SrGeTa2O8 (C2/m)

This crystal was modelled from SrGeV2O8 (C2/m; itself a constructed crystal) by replacing V by Ta.

r2SCAN: meta-GGA DFT (our DFT code), gave the structure
HSE06: hybrid DFT (our DFT code), at the r2SCAN geometry
PBEsol: plane-wave DFT (our DFT code), relaxed for itself

Computing times, on virtual CPUs of a shared AMD EPYC server
Method | k-points | One run
r2SCAN (our DFT code) | 5×5×4 | 71 s on 1 CPU
PBEsol (our DFT code) | 5×5×4 | 28 s on 1 CPU
r2SCAN (our DFT code, second run) | 5×5×4 | 32 s on 1 CPU
mBEEF (VASP) | 5×5×4 | not given
HSE06 (our DFT code) | 3×3×2 | 43 s on 1 CPU
DSH (our DFT code) | 3×3×2 | 68 s on 1 CPU
HSE06+BSE (VASP) | 5×5×3 | not given
One run is the wall time to compute the 12-atom cell from scratch, at fixed geometry with those k-points, plus any analysis of its bands, orbitals and charges, which differs between methods. One run of DSH (our DFT code) leaves out the run for its permittivity. The time of a method with +BSE in its name includes its semilocal bands and screening, but not the run whose gap it borrows.

data_SrGeTa2O8
_symmetry_space_group_name_H-M 'C2/m'
_symmetry_Int_Tables_number 12
_cell_length_a 8.664
_cell_length_b 5.801
_cell_length_c 7.166
_cell_angle_alpha 90
_cell_angle_beta 91.49
_cell_angle_gamma 90
loop_
_atom_site_label
_atom_site_fract_x
_atom_site_fract_y
_atom_site_fract_z
O1 0.2117 0 0.529
O2 0.7082 0 0.0615
O3 0.0137 0.2285 0.31
Ta1 0.6333 0 0.2918
Ge1 0 0 0.5
Sr1 0 0 0

Sr has 6 O at 2.58 to 2.59 Å; Ta has 4 O at 1.79 to 1.89 Å; Ge has 6 O at 1.84 to 1.91 Å.

Property | r2SCAN | HSE06 | PBEsol
Band gap (eV) | 4.93 | 5.95 | 4.17
Formation energy (eV/atom) | −2.729 | n/a | −2.557
Volume per atom (Å³) | 15.00 | n/a | 15.02
Mean static permittivity | 9.2 | n/a | 9.3
Bulk modulus (GPa) | n/a | n/a | 50
Harmonic-mean electron mass (m_e) | n/a | n/a | 0.795

In r2SCAN the gap is indirect; the valence edge is mainly O p. The hybrid DSH in our DFT code disagrees on the band gap, giving 7.70 eV. LDA in the program VASP has no result, as it relaxes the crystal to another structure. Excitons were added by the Bethe-Salpeter equation (HSE06+BSE, in VASP), on PBEsol bands moved rigidly to the gap of HSE06. In tests, such excitons' binding energies lay up to 35% above those of published calculations. The ions are held still. In a polar crystal their screening weakens the real binding, at times severalfold if it is well under 1 eV. The equation's k-mesh and limited bands can put its refractive index 5% off, or 10% near the absorption edge. HSE06's gap is often 1 to 3 eV too narrow in a wide-gap crystal, and about 1 eV in a thin film, which puts the excitons too low by as much, and an index up to 15% too high. In HSE06+BSE, the lowest direct exciton's binding energy is 1.06 eV, the lowest bright exciton's energy is 5.11 eV and the mean refractive index at 589 nm is 1.91. The binding energy counts from the smallest direct gap, and that exciton is dark or weak.

At 0 K, r2SCAN finds no imaginary vibration at the zone centre, though the machine-learned potential CHGNet 0.3.0 finds a vibration that is very soft or unstable.